Relaxed crystal structures

Ti3Mn (Immm), relaxed in r2SCAN:
{"group": "Immm", "cell": {"a": 3.047, "b": 4.441, "c": 8.956}, "sites": [["Ti", "2a", 0, 0, 0], ["Ti", "4j", 0.5, 0, 0.2868], ["Mn", "2c", 0.5, 0.5, 0]]}

MnGa3 (P42/mnm), relaxed in r2SCAN:
{"group": "P4_2/mnm", "cell": {"a": 6.275, "c": 6.742}, "sites": [["Mn", "4f", 0.1428, 0.1428, 0], ["Ga", "4c", 0, 0.5, 0], ["Ga", "8j", 0.3368, 0.3368, 0.2579]]}

MnIr3 (P63/mmc), relaxed in r2SCAN:
{"group": "P6_3/mmc", "cell": {"a": 5.441, "c": 4.333}, "sites": [["Mn", "2c", "1/3", "2/3", 0.25], ["Ir", "6h", 0.8317, 0.6634, 0.25]]}

MnAu3 (P63/mmc), relaxed in r2SCAN:
{"group": "P6_3/mmc", "cell": {"a": 5.759, "c": 4.746}, "sites": [["Mn", "2c", "1/3", "2/3", 0.25], ["Au", "6h", 0.8312, 0.6624, 0.25]]}
